Relaxed structures from a DFT study of Nb on Mo's site beside a vacancy of Te in free-standing monolayer 2H-MoTe2

They can include metastable forms and reference structures, such as a clean host or a free molecule. Learned potentials proposed many of the starting structures, and made any amorphous part.

A slab (Mo35NbTe71, charge +2, net moment 1 μB), relaxed in r2SCAN+rVV10:
107
Lattice="21.2375 0 0 -10.6187 18.3922 0 0 0 20" pbc="T T F"
Te -8.781 17.293 8.111
Te 8.783 17.293 8.112
Te 3.606 2.067 8.173
Te 17.634 2.066 8.174
Te -1.822 5.16 8.166
Te 1.825 5.16 8.167
Te 10.62 2.049 8.294
Te 7.111 2.057 8.255
Te 14.129 2.057 8.256
Te 5.318 5.12 8.306
Te 8.857 5.123 8.278
Te 12.383 5.123 8.278
Te 15.922 5.12 8.305
Te 0.002 8.147 8.308
Te -3.553 8.197 8.256
Te 3.556 8.197 8.258
Te 7.09 8.185 8.282
Te 10.62 8.179 8.292
Te 14.15 8.185 8.281
Te -5.302 11.235 8.289
Te -1.768 11.238 8.275
Te 1.771 11.238 8.276
Te 5.305 11.235 8.291
Te 8.847 11.237 8.275
Te 12.392 11.237 8.274
Te -7.053 14.273 8.252
Te -3.528 14.303 8.269
Te 0.001 14.301 8.288
Te 3.531 14.302 8.27
Te 7.055 14.273 8.254
Te 10.62 14.311 8.311
Te -5.304 17.381 8.296
Te -1.762 17.372 8.269
Te 1.765 17.372 8.269
Te 5.306 17.381 8.298
Te 0 2.053 8.592
Nb 10.62 18.119 9.948
Mo 3.458 0.067 10.009
Mo 17.781 0.067 10.011
Mo 1.933 3.181 9.965
Mo 19.306 3.182 9.965
Mo 0.001 5.988 10.023
Mo -8.78 15.365 10.046
Mo 8.782 15.365 10.047
Mo 7.106 0.034 10.065
Mo 14.134 0.034 10.066
Mo 5.314 3.02 10.057
Mo 15.926 3.021 10.057
Mo 8.844 3.085 10.079
Mo 12.396 3.085 10.079
Mo 7.1 6.15 10.081
Mo 10.62 6.131 10.086
Mo 14.14 6.15 10.08
Mo -3.493 6.164 10.064
Mo 3.495 6.164 10.065
Mo -1.801 9.192 10.07
Mo 1.803 9.192 10.071
Mo 5.31 9.184 10.083
Mo 8.851 9.209 10.087
Mo 12.389 9.209 10.086
Mo 15.93 9.184 10.081
Mo 0.001 12.245 10.078
Mo 10.62 12.241 10.074
Mo -7.08 12.26 10.077
Mo -3.53 12.268 10.078
Mo 3.532 12.268 10.08
Mo 7.082 12.26 10.079
Mo -5.312 15.299 10.063
Mo -1.775 15.335 10.075
Mo 1.777 15.335 10.075
Mo 5.315 15.299 10.065
Mo 0.001 18.382 10.077
Te 3.507 2.056 11.847
Te 17.733 2.057 11.848
Te 5.299 5.105 11.829
Te 15.941 5.105 11.828
Te 0.001 8.102 11.804
Te 10.62 14.345 11.803
Te -5.347 17.406 11.799
Te 5.349 17.406 11.8
Te 10.62 2.047 11.866
Te 7.086 2.052 11.879
Te 14.155 2.052 11.88
Te -1.765 5.076 11.864
Te 1.767 5.075 11.864
Te 8.851 5.117 11.889
Te 12.389 5.117 11.889
Te -3.539 8.178 11.887
Te 3.542 8.178 11.888
Te 7.085 8.182 11.888
Te 10.62 8.18 11.882
Te 14.156 8.182 11.887
Te -5.303 11.239 11.871
Te -1.767 11.23 11.877
Te 1.769 11.23 11.878
Te 5.306 11.239 11.873
Te 8.851 11.249 11.887
Te 12.39 11.249 11.886
Te -7.071 14.304 11.873
Te -3.539 14.313 11.877
Te 0.001 14.304 11.865
Te 3.541 14.313 11.878
Te 7.074 14.304 11.875
Te -8.833 17.383 11.888
Te -1.775 17.376 11.877
Te 1.777 17.376 11.878
Te 8.836 17.383 11.889

A slab (Mo35NbTe71, charge +2, net moment 3 μB), relaxed in r2SCAN+rVV10:
107
Lattice="21.2375 0 0 -10.6187 18.3922 0 0 0 20" pbc="T T F"
Te -1.796 5.124 8.142
Te 1.801 5.124 8.142
Te -8.823 17.335 8.129
Te 8.826 17.335 8.131
Te 0.002 2.079 8.173
Te 3.557 2.066 8.172
Te 7.089 2.058 8.239
Te 14.152 2.057 8.24
Te 17.683 2.065 8.172
Te -3.548 8.18 8.239
Te 3.552 8.181 8.238
Te -1.769 11.243 8.248
Te 1.773 11.243 8.249
Te -7.074 14.296 8.249
Te -3.536 14.306 8.249
Te 3.54 14.306 8.249
Te 7.077 14.296 8.249
Te -5.303 17.382 8.243
Te 5.306 17.381 8.243
Te 10.62 2.054 8.259
Te 5.31 5.118 8.256
Te 8.854 5.118 8.266
Te 12.388 5.118 8.266
Te 15.932 5.117 8.256
Te 0.002 8.164 8.251
Te 7.086 8.182 8.262
Te 10.621 8.18 8.262
Te 14.156 8.181 8.262
Te -5.305 11.24 8.256
Te 5.309 11.24 8.256
Te 8.852 11.239 8.262
Te 12.389 11.239 8.263
Te 0.002 14.308 8.252
Te 10.62 14.314 8.253
Te -1.764 17.377 8.254
Te 1.768 17.377 8.253
Mo -1.775 3.115 9.915
Mo 1.778 3.116 9.914
Nb 10.622 18.356 9.928
Mo 3.491 0.037 9.988
Mo 7.081 0.025 10.04
Mo 14.159 0.023 10.041
Mo 17.748 0.038 9.989
Mo 5.294 3.052 10.029
Mo 15.948 3.052 10.03
Mo 0.002 6.031 9.978
Mo -3.495 6.125 10.03
Mo 3.498 6.127 10.029
Mo -1.784 9.189 10.037
Mo 1.789 9.189 10.037
Mo 0.002 12.261 10.048
Mo -5.311 15.334 10.04
Mo -1.77 15.328 10.05
Mo 5.314 15.333 10.041
Mo -8.841 15.361 10.03
Mo 8.844 15.361 10.03
Mo 10.621 0.012 10.054
Mo 8.843 3.067 10.058
Mo 12.397 3.068 10.058
Mo 7.078 6.139 10.057
Mo 10.621 6.145 10.066
Mo 14.165 6.138 10.058
Mo -5.304 9.196 10.056
Mo 5.307 9.195 10.055
Mo 8.856 9.198 10.065
Mo 12.386 9.197 10.065
Mo -7.073 12.258 10.056
Mo -3.537 12.263 10.052
Mo 3.54 12.264 10.052
Mo 7.078 12.258 10.056
Mo 10.621 12.274 10.055
Mo 1.774 15.329 10.05
Te 3.443 2.059 11.783
Te 7.056 2.052 11.849
Te 14.184 2.052 11.848
Te 17.799 2.059 11.785
Te -1.725 5.036 11.809
Te 1.73 5.037 11.809
Te 5.283 5.103 11.824
Te 15.959 5.103 11.826
Te 0.002 8.108 11.786
Te -3.526 8.157 11.844
Te 3.53 8.158 11.845
Te -1.765 11.229 11.844
Te 1.768 11.229 11.844
Te -7.085 14.324 11.837
Te -3.545 14.315 11.847
Te 0.002 14.307 11.847
Te 3.549 14.315 11.847
Te 7.089 14.323 11.837
Te 10.621 14.342 11.827
Te -8.861 17.423 11.834
Te -5.346 17.408 11.804
Te -1.777 17.379 11.843
Te 1.781 17.379 11.844
Te 5.349 17.408 11.805
Te 8.864 17.424 11.834
Te 10.62 2.05 11.857
Te 8.845 5.112 11.857
Te 12.396 5.112 11.858
Te 7.076 8.178 11.859
Te 10.621 8.181 11.871
Te 14.166 8.178 11.859
Te -5.301 11.242 11.856
Te 5.305 11.242 11.855
Te 8.852 11.25 11.858
Te 12.39 11.25 11.858

A slab (Mo35NbTe71, charge +2, net moment 1 μB), relaxed in r2SCAN+rVV10:
107
Lattice="21.2375 0 0 -10.6187 18.3922 0 0 0 20" pbc="T T F"
Te 0 2.084 7.99
Te 3.513 2.079 8.335
Te 17.727 2.077 8.341
Te -1.785 5.088 8.313
Te 1.788 5.09 8.309
Te 0.001 8.183 8.339
Te -8.863 17.369 8.347
Te 8.865 17.369 8.349
Te 7.077 2.052 8.37
Te 10.62 2.057 8.415
Te 14.162 2.052 8.369
Te 5.316 5.115 8.369
Te 8.85 5.114 8.401
Te 12.389 5.113 8.401
Te 15.923 5.114 8.375
Te -3.547 8.175 8.361
Te 3.548 8.175 8.364
Te 7.086 8.172 8.401
Te 10.62 8.176 8.425
Te 14.154 8.172 8.4
Te -5.318 11.234 8.408
Te -1.773 11.241 8.376
Te 1.776 11.242 8.375
Te 5.32 11.236 8.407
Te 8.855 11.241 8.404
Te 12.384 11.24 8.403
Te -7.073 14.292 8.364
Te -3.543 14.307 8.381
Te 0.001 14.31 8.388
Te 3.547 14.307 8.381
Te 7.076 14.293 8.367
Te 10.62 14.309 8.401
Te -5.302 17.374 8.358
Te -1.767 17.377 8.377
Te 1.77 17.377 8.379
Te 5.305 17.374 8.361
Mo -1.556 2.986 10.023
Mo 1.56 2.989 10.017
Mo 3.527 0.032 10.114
Mo 17.713 0.03 10.119
Nb 0.002 0.313 10.076
Mo 0.002 6.097 10.089
Mo 7.075 0.012 10.169
Mo 14.165 0.016 10.171
Mo 5.297 3.076 10.16
Mo 8.818 3.076 10.195
Mo 12.423 3.075 10.196
Mo 15.939 3.071 10.163
Mo -3.531 6.127 10.154
Mo 3.536 6.121 10.151
Mo 7.07 6.125 10.197
Mo 10.62 6.117 10.21
Mo 14.165 6.127 10.198
Mo -1.771 9.177 10.159
Mo 1.77 9.179 10.159
Mo 5.303 9.172 10.191
Mo 8.837 9.206 10.21
Mo 12.404 9.206 10.21
Mo 15.937 9.168 10.191
Mo -3.533 12.266 10.184
Mo 0.003 12.25 10.173
Mo 3.536 12.266 10.185
Mo 7.097 12.277 10.198
Mo 10.62 12.266 10.206
Mo 14.141 12.278 10.197
Mo -8.811 15.311 10.18
Mo -5.326 15.331 10.172
Mo -1.781 15.338 10.178
Mo 1.784 15.337 10.178
Mo 5.328 15.331 10.174
Mo 8.815 15.313 10.181
Mo 0.001 18.383 10.187
Te 3.37 2.073 11.874
Te 17.868 2.071 11.878
Te -1.691 4.988 11.885
Te 1.695 4.986 11.882
Te 0.001 8.116 11.929
Te -5.344 17.402 11.944
Te 5.345 17.402 11.946
Te -8.889 17.467 11.913
Te 8.893 17.466 11.916
Te 7.036 2.042 11.983
Te 10.619 2.048 11.973
Te 14.2 2.042 11.989
Te 5.275 5.098 11.976
Te 8.837 5.105 12.004
Te 12.401 5.104 12.006
Te 15.963 5.099 11.974
Te -3.511 8.145 11.977
Te 3.513 8.143 11.973
Te 7.067 8.166 12.001
Te 10.62 8.175 11.998
Te 14.172 8.168 12.003
Te -5.304 11.234 11.975
Te -1.763 11.22 11.968
Te 1.767 11.22 11.97
Te 5.306 11.235 11.977
Te 8.848 11.25 12.009
Te 12.392 11.25 12.01
Te -7.068 14.321 12.003
Te -3.548 14.316 11.976
Te 0.001 14.305 11.964
Te 3.55 14.315 11.978
Te 7.071 14.32 12.004
Te 10.621 14.338 11.977
Te -1.782 17.378 11.979
Te 1.784 17.377 11.979

A slab (Mo35NbTe71, charge +1, net moment 2 μB), relaxed in r2SCAN+rVV10:
107
Lattice="21.2375 0 0 -10.6187 18.3922 0 0 0 20" pbc="T T F"
Te 0.001 2.082 8.133
Te -8.832 17.338 8.138
Te 8.829 17.337 8.14
Te 3.549 2.07 8.176
Te 7.087 2.058 8.243
Te 14.152 2.057 8.246
Te 17.688 2.068 8.177
Te -1.798 5.118 8.154
Te 1.802 5.118 8.156
Te -3.547 8.179 8.242
Te 0 8.165 8.247
Te 3.55 8.181 8.24
Te -7.077 14.296 8.249
Te -3.537 14.306 8.25
Te 7.077 14.295 8.249
Te -5.307 17.379 8.246
Te 5.304 17.378 8.243
Te 10.618 2.052 8.271
Te 5.312 5.116 8.259
Te 8.852 5.119 8.268
Te 12.389 5.118 8.27
Te 15.927 5.115 8.26
Te 7.086 8.181 8.266
Te 10.62 8.177 8.274
Te 14.154 8.18 8.267
Te -5.308 11.237 8.265
Te -1.772 11.242 8.251
Te 1.773 11.242 8.251
Te 5.308 11.236 8.262
Te 8.85 11.241 8.267
Te 12.39 11.239 8.265
Te -0.001 14.306 8.258
Te 3.538 14.307 8.252
Te 10.62 14.308 8.255
Te -1.768 17.377 8.253
Te 1.768 17.377 8.254
Nb -0.001 0.003 9.924
Mo -1.748 3.094 9.914
Mo 1.751 3.093 9.916
Mo 3.49 0.043 9.984
Mo 7.078 0.022 10.041
Mo 14.161 0.02 10.041
Mo 17.74 0.037 9.985
Mo 5.29 3.051 10.03
Mo 15.95 3.051 10.032
Mo 0.001 6.04 9.977
Mo -3.505 6.127 10.032
Mo 3.509 6.132 10.031
Mo -1.781 9.188 10.038
Mo 1.782 9.187 10.037
Mo 0 12.253 10.049
Mo -5.313 15.326 10.04
Mo 5.315 15.331 10.04
Mo -8.843 15.356 10.029
Mo 8.844 15.352 10.029
Mo 10.619 -0.001 10.056
Mo 8.838 3.076 10.06
Mo 12.399 3.073 10.061
Mo 7.078 6.14 10.061
Mo 10.62 6.133 10.07
Mo 14.163 6.139 10.062
Mo -5.303 9.186 10.059
Mo 5.305 9.187 10.057
Mo 8.852 9.202 10.068
Mo 12.388 9.202 10.069
Mo -7.077 12.263 10.058
Mo -3.537 12.266 10.053
Mo 3.54 12.266 10.053
Mo 7.074 12.263 10.058
Mo 10.622 12.267 10.058
Mo -1.774 15.334 10.05
Mo 1.772 15.333 10.05
Te 10.617 2.046 11.849
Te 14.186 2.05 11.847
Te 3.433 2.059 11.78
Te 7.053 2.05 11.847
Te 17.809 2.057 11.779
Te -1.725 5.032 11.797
Te 1.73 5.034 11.797
Te 5.284 5.101 11.825
Te 15.956 5.1 11.827
Te 0.001 8.107 11.789
Te -3.524 8.156 11.846
Te 3.526 8.158 11.846
Te -1.767 11.228 11.843
Te 1.768 11.227 11.842
Te -7.088 14.326 11.838
Te -3.546 14.316 11.847
Te -0.001 14.304 11.842
Te 3.547 14.316 11.845
Te 7.088 14.325 11.838
Te 10.62 14.339 11.826
Te -8.869 17.429 11.822
Te -5.353 17.407 11.8
Te -1.782 17.379 11.845
Te 1.782 17.378 11.846
Te 5.351 17.405 11.804
Te 8.866 17.427 11.821
Te 8.842 5.112 11.862
Te 12.398 5.111 11.862
Te 7.074 8.178 11.861
Te 10.619 8.178 11.867
Te 14.165 8.177 11.862
Te -5.303 11.24 11.851
Te 5.304 11.239 11.852
Te 8.849 11.253 11.859
Te 12.391 11.252 11.861

A slab (Mo35NbTe71, charge +1), relaxed in r2SCAN+rVV10:
107
Lattice="21.2375 0 0 -10.6187 18.3922 0 0 0 20" pbc="T T F"
Te -8.784 17.294 8.112
Te 8.784 17.293 8.113
Te 3.602 2.069 8.168
Te 7.106 2.058 8.249
Te 14.131 2.058 8.249
Te 17.635 2.068 8.169
Te -1.822 5.159 8.162
Te 1.821 5.159 8.162
Te -7.054 14.273 8.243
Te 7.054 14.273 8.244
Te 10.618 2.054 8.298
Te 5.316 5.124 8.308
Te 8.855 5.126 8.273
Te 12.382 5.126 8.273
Te 15.92 5.124 8.308
Te -3.556 8.198 8.252
Te 0 8.15 8.309
Te 3.555 8.198 8.253
Te 7.087 8.187 8.273
Te 10.618 8.186 8.303
Te 14.149 8.187 8.273
Te -5.307 11.238 8.298
Te -1.768 11.238 8.266
Te 1.768 11.238 8.266
Te 5.306 11.238 8.299
Te 8.849 11.241 8.271
Te 12.387 11.241 8.271
Te -3.532 14.303 8.262
Te 0 14.304 8.294
Te 3.531 14.303 8.263
Te 10.619 14.319 8.321
Te -5.31 17.381 8.3
Te -1.764 17.373 8.261
Te 1.764 17.373 8.261
Te 5.309 17.381 8.3
Te 0 2.055 8.576
Nb 10.619 18.132 9.948
Mo 3.451 0.075 10.005
Mo 17.786 0.074 10.005
Mo 1.927 3.179 9.958
Mo 19.31 3.18 9.959
Mo 0 5.989 10.018
Mo -8.763 15.365 10.044
Mo 8.763 15.365 10.044
Mo 7.11 0.036 10.059
Mo 14.127 0.036 10.059
Mo 5.312 3.02 10.052
Mo 15.925 3.021 10.052
Mo 8.831 3.09 10.074
Mo 12.406 3.09 10.074
Mo 10.618 6.125 10.082
Mo -3.487 6.167 10.059
Mo 3.486 6.167 10.059
Mo 7.105 6.157 10.077
Mo 14.132 6.157 10.076
Mo -1.807 9.198 10.065
Mo 1.807 9.198 10.065
Mo 5.31 9.176 10.078
Mo 8.833 9.215 10.083
Mo 12.404 9.215 10.083
Mo 15.926 9.175 10.078
Mo 0 12.236 10.071
Mo 10.619 12.238 10.072
Mo -3.517 12.271 10.073
Mo 3.517 12.272 10.074
Mo 7.093 12.27 10.075
Mo 14.144 12.27 10.074
Mo -5.316 15.291 10.058
Mo -1.788 15.342 10.069
Mo 1.787 15.342 10.069
Mo 5.315 15.291 10.059
Mo 0 18.376 10.071
Te 3.504 2.058 11.842
Te 17.733 2.058 11.841
Te 5.297 5.109 11.817
Te 15.939 5.108 11.817
Te -0.001 8.107 11.793
Te 0 14.307 11.846
Te 10.619 14.353 11.788
Te -5.351 17.406 11.785
Te 5.35 17.407 11.786
Te 10.618 2.05 11.85
Te 7.081 2.051 11.875
Te 14.156 2.052 11.875
Te -1.764 5.074 11.858
Te 1.762 5.074 11.858
Te 8.849 5.119 11.885
Te 12.388 5.119 11.885
Te -3.541 8.179 11.882
Te 3.54 8.179 11.882
Te 7.08 8.183 11.888
Te 10.618 8.185 11.865
Te 14.156 8.183 11.888
Te -5.306 11.243 11.854
Te -1.766 11.23 11.875
Te 1.765 11.23 11.875
Te 5.305 11.243 11.855
Te 8.851 11.253 11.885
Te 12.386 11.253 11.885
Te -7.07 14.304 11.876
Te -3.542 14.314 11.872
Te 3.541 14.314 11.873
Te 7.069 14.304 11.876
Te -8.834 17.383 11.883
Te -1.776 17.377 11.872
Te 1.776 17.377 11.872
Te 8.834 17.384 11.883

A slab (Mo35NbTe71, charge +1, net moment 4 μB), relaxed in r2SCAN+rVV10:
107
Lattice="21.2375 0 0 -10.6187 18.3922 0 0 0 20" pbc="T T F"
Te 3.62 2.019 8.116
Te 17.622 2.019 8.114
Te -1.781 5.172 8.161
Te 1.787 5.171 8.163
Te 0.002 8.204 8.243
Te -8.82 17.333 8.171
Te 8.823 17.333 8.17
Te 7.102 2.048 8.265
Te 10.621 2.043 8.274
Te 14.139 2.048 8.264
Te 0.003 2.096 8.283
Te 5.321 5.109 8.256
Te 8.859 5.115 8.276
Te 12.383 5.115 8.276
Te 15.922 5.11 8.256
Te -3.551 8.192 8.259
Te 3.556 8.192 8.26
Te 7.089 8.18 8.283
Te 10.622 8.177 8.28
Te 14.154 8.18 8.282
Te -5.309 11.242 8.274
Te -1.771 11.249 8.272
Te 1.776 11.249 8.273
Te 5.314 11.242 8.273
Te 8.854 11.238 8.287
Te 12.389 11.238 8.287
Te -7.077 14.291 8.275
Te -3.533 14.3 8.272
Te 0.002 14.305 8.272
Te 3.537 14.3 8.271
Te 7.082 14.291 8.274
Te 10.622 14.309 8.28
Te -5.294 17.36 8.265
Te -1.76 17.366 8.267
Te 1.764 17.366 8.267
Te 5.298 17.36 8.264
Mo 1.957 3.096 9.891
Mo 19.286 3.095 9.888
Mo 3.518 0.042 10.011
Mo 17.722 0.041 10.01
Mo 5.273 3.039 10.031
Mo 15.969 3.038 10.03
Mo -3.521 6.123 10.029
Mo 0.002 6.132 10.007
Mo 3.528 6.123 10.029
Nb 10.62 18.333 9.971
Mo 7.09 0.005 10.055
Mo 10.621 -0.002 10.07
Mo 14.153 0.005 10.055
Mo 8.858 3.073 10.071
Mo 12.385 3.072 10.071
Mo 7.079 6.124 10.066
Mo 10.621 6.139 10.079
Mo 14.163 6.125 10.066
Mo -5.306 9.201 10.072
Mo -1.767 9.193 10.055
Mo 1.772 9.193 10.055
Mo 5.312 9.203 10.072
Mo 8.861 9.193 10.082
Mo 12.382 9.194 10.083
Mo -7.072 12.255 10.079
Mo -3.543 12.261 10.074
Mo 0.002 12.263 10.07
Mo 3.549 12.26 10.073
Mo 7.076 12.255 10.078
Mo 10.622 12.27 10.08
Mo -5.307 15.319 10.063
Mo -1.766 15.327 10.07
Mo 1.77 15.327 10.07
Mo 5.312 15.319 10.062
Mo 8.847 15.35 10.058
Mo -8.842 15.351 10.059
Te 3.477 2.037 11.844
Te 17.766 2.037 11.843
Te 7.058 2.05 11.844
Te 14.184 2.05 11.843
Te -1.735 5.038 11.788
Te 1.742 5.041 11.789
Te 5.287 5.088 11.83
Te 15.957 5.088 11.829
Te -3.529 8.152 11.848
Te 0.002 8.155 11.836
Te 3.534 8.152 11.848
Te -5.332 17.391 11.823
Te 5.336 17.391 11.823
Te 10.621 2.042 11.869
Te 8.847 5.11 11.872
Te 12.396 5.11 11.871
Te 7.077 8.169 11.868
Te 10.621 8.173 11.886
Te 14.165 8.168 11.868
Te -5.303 11.237 11.878
Te -1.768 11.231 11.862
Te 1.773 11.231 11.861
Te 5.308 11.237 11.878
Te 8.851 11.243 11.876
Te 12.391 11.243 11.877
Te -7.082 14.315 11.861
Te -3.539 14.309 11.867
Te 0.002 14.305 11.868
Te 3.544 14.308 11.867
Te 7.087 14.315 11.86
Te 10.621 14.333 11.855
Te -8.842 17.417 11.86
Te -1.773 17.374 11.864
Te 1.778 17.374 11.863
Te 8.845 17.416 11.859

A slab (Mo35NbTe71, charge +1), relaxed in r2SCAN+rVV10:
107
Lattice="21.2375 0 0 -10.6187 18.3922 0 0 0 20" pbc="T T F"
Te 0 2.083 8.001
Te 3.517 2.079 8.314
Te 17.721 2.079 8.313
Te -1.787 5.09 8.288
Te 1.789 5.091 8.289
Te 0.001 8.186 8.334
Te 7.076 2.054 8.377
Te 10.619 2.055 8.401
Te 14.163 2.054 8.376
Te 5.32 5.117 8.362
Te 8.853 5.113 8.396
Te 12.386 5.113 8.396
Te 15.919 5.117 8.363
Te -3.548 8.174 8.362
Te 3.55 8.174 8.361
Te 7.085 8.174 8.393
Te 10.62 8.178 8.414
Te 14.155 8.174 8.393
Te -5.317 11.242 8.401
Te -1.771 11.245 8.366
Te 1.773 11.245 8.367
Te 5.319 11.242 8.4
Te 8.858 11.246 8.403
Te 12.382 11.245 8.403
Te -7.076 14.299 8.36
Te -3.544 14.311 8.382
Te 0.001 14.315 8.383
Te 3.546 14.311 8.381
Te 7.078 14.3 8.362
Te 10.62 14.324 8.392
Te -8.866 17.377 8.356
Te -5.301 17.38 8.359
Te -1.763 17.379 8.372
Te 1.765 17.379 8.372
Te 5.303 17.38 8.359
Te 8.869 17.377 8.355
Mo -1.587 2.995 9.996
Mo 1.587 2.994 9.996
Mo 3.527 0.044 10.112
Mo 17.714 0.045 10.112
Nb 0.001 0.318 10.091
Mo 15.961 3.079 10.15
Mo -3.526 6.108 10.135
Mo 0.001 6.091 10.073
Mo 3.529 6.109 10.135
Mo -1.769 9.187 10.149
Mo 1.771 9.186 10.149
Mo 7.085 0.005 10.166
Mo 10.619 0 10.182
Mo 14.155 0.006 10.166
Mo 5.277 3.079 10.15
Mo 8.832 3.072 10.189
Mo 12.407 3.071 10.189
Mo 7.075 6.127 10.186
Mo 10.62 6.128 10.202
Mo 14.164 6.128 10.186
Mo 5.306 9.183 10.182
Mo 8.839 9.204 10.201
Mo 12.401 9.204 10.201
Mo 15.932 9.182 10.182
Mo -7.096 12.287 10.19
Mo -3.528 12.264 10.177
Mo 0.001 12.257 10.167
Mo 3.531 12.265 10.177
Mo 7.098 12.286 10.19
Mo 10.62 12.287 10.201
Mo -8.815 15.31 10.178
Mo -5.333 15.335 10.167
Mo -1.777 15.343 10.174
Mo 1.78 15.342 10.174
Mo 5.334 15.335 10.167
Mo 8.819 15.311 10.178
Te 3.37 2.079 11.874
Te 17.868 2.079 11.874
Te -1.687 4.984 11.869
Te 1.689 4.984 11.868
Te 0.001 8.112 11.912
Te -5.342 17.408 11.936
Te 5.344 17.409 11.936
Te -8.883 17.466 11.91
Te 8.886 17.467 11.911
Te 7.033 2.049 11.965
Te 10.62 2.048 11.975
Te 14.206 2.049 11.965
Te 5.273 5.101 11.962
Te 8.838 5.106 11.992
Te 12.401 5.105 11.992
Te 15.966 5.101 11.961
Te -3.511 8.137 11.953
Te 3.513 8.138 11.953
Te 7.064 8.167 11.99
Te 10.62 8.177 11.992
Te 14.175 8.167 11.991
Te -5.303 11.239 11.968
Te -1.761 11.22 11.962
Te 1.763 11.22 11.962
Te 5.305 11.24 11.968
Te 8.849 11.252 11.995
Te 12.391 11.252 11.995
Te -7.068 14.324 11.999
Te -3.549 14.317 11.965
Te 0.001 14.307 11.959
Te 3.551 14.317 11.965
Te 7.071 14.324 11.998
Te 10.62 14.349 11.98
Te -1.777 17.379 11.976
Te 1.779 17.379 11.975

A slab (Mo35NbTe71, net moment 1 μB), relaxed in r2SCAN+rVV10:
107
Lattice="21.2375 0 0 -10.6187 18.3922 0 0 0 20" pbc="T T F"
Te -0.001 2.087 8.008
Te 3.514 2.078 8.306
Te 17.723 2.078 8.307
Te -1.79 5.092 8.279
Te 1.789 5.092 8.279
Te 0 8.186 8.328
Te -8.867 17.373 8.341
Te 8.867 17.373 8.341
Te 7.073 2.054 8.378
Te 10.618 2.054 8.396
Te 14.164 2.054 8.378
Te 5.317 5.115 8.359
Te 8.851 5.112 8.398
Te 12.386 5.112 8.399
Te 15.919 5.115 8.359
Te -3.548 8.175 8.36
Te 3.547 8.175 8.359
Te 7.084 8.174 8.393
Te 10.618 8.175 8.411
Te 14.153 8.174 8.393
Te -5.317 11.24 8.394
Te -1.774 11.248 8.366
Te 1.773 11.248 8.366
Te 5.316 11.241 8.394
Te 8.851 11.239 8.401
Te 12.386 11.239 8.401
Te -7.076 14.297 8.356
Te -3.545 14.313 8.382
Te 0 14.314 8.377
Te 3.544 14.313 8.382
Te 7.076 14.297 8.357
Te 10.618 14.31 8.397
Te -5.306 17.378 8.353
Te -1.766 17.381 8.374
Te 1.766 17.381 8.374
Te 5.305 17.378 8.354
Mo -1.594 3.005 9.99
Mo 1.594 3.005 9.989
Mo 3.523 0.042 10.103
Mo 17.714 0.043 10.103
Nb 0 0.294 10.076
Mo 5.266 3.079 10.142
Mo 15.97 3.078 10.143
Mo -3.525 6.108 10.131
Mo -0.001 6.088 10.063
Mo 3.525 6.108 10.13
Mo -1.768 9.187 10.144
Mo 1.767 9.187 10.144
Mo 7.073 0.003 10.163
Mo 10.618 0.003 10.179
Mo 14.164 0.004 10.163
Mo 8.836 3.068 10.187
Mo 12.401 3.068 10.187
Mo 7.069 6.128 10.183
Mo 10.618 6.13 10.2
Mo 14.168 6.128 10.183
Mo -5.304 9.185 10.178
Mo 5.303 9.186 10.178
Mo 8.841 9.199 10.199
Mo 12.396 9.199 10.199
Mo -7.087 12.283 10.187
Mo -3.536 12.264 10.172
Mo 0 12.26 10.163
Mo 3.535 12.264 10.172
Mo 7.087 12.282 10.187
Mo 10.618 12.264 10.196
Mo -8.811 15.315 10.169
Mo -5.337 15.337 10.164
Mo -1.772 15.341 10.17
Mo 1.772 15.341 10.17
Mo 5.336 15.338 10.164
Mo 8.812 15.316 10.169
Te 3.361 2.074 11.867
Te 17.875 2.074 11.868
Te -1.69 4.988 11.861
Te 1.689 4.988 11.86
Te -3.51 8.137 11.945
Te 0 8.109 11.903
Te 3.51 8.137 11.945
Te -5.353 17.409 11.933
Te 5.352 17.409 11.933
Te -8.886 17.465 11.906
Te 8.885 17.466 11.907
Te 7.025 2.05 11.955
Te 10.618 2.046 11.975
Te 14.211 2.049 11.956
Te 5.268 5.098 11.955
Te 8.834 5.105 11.986
Te 12.402 5.105 11.986
Te 15.968 5.098 11.955
Te 7.062 8.167 11.984
Te 10.618 8.175 11.992
Te 14.175 8.167 11.985
Te -5.302 11.238 11.967
Te -1.764 11.222 11.953
Te 1.763 11.223 11.953
Te 5.302 11.238 11.967
Te 8.843 11.248 11.991
Te 12.394 11.248 11.99
Te -7.072 14.325 11.992
Te -3.55 14.32 11.956
Te 0 14.307 11.958
Te 3.549 14.32 11.956
Te 7.072 14.325 11.992
Te 10.619 14.338 11.959
Te -1.781 17.381 11.968
Te 1.781 17.381 11.968
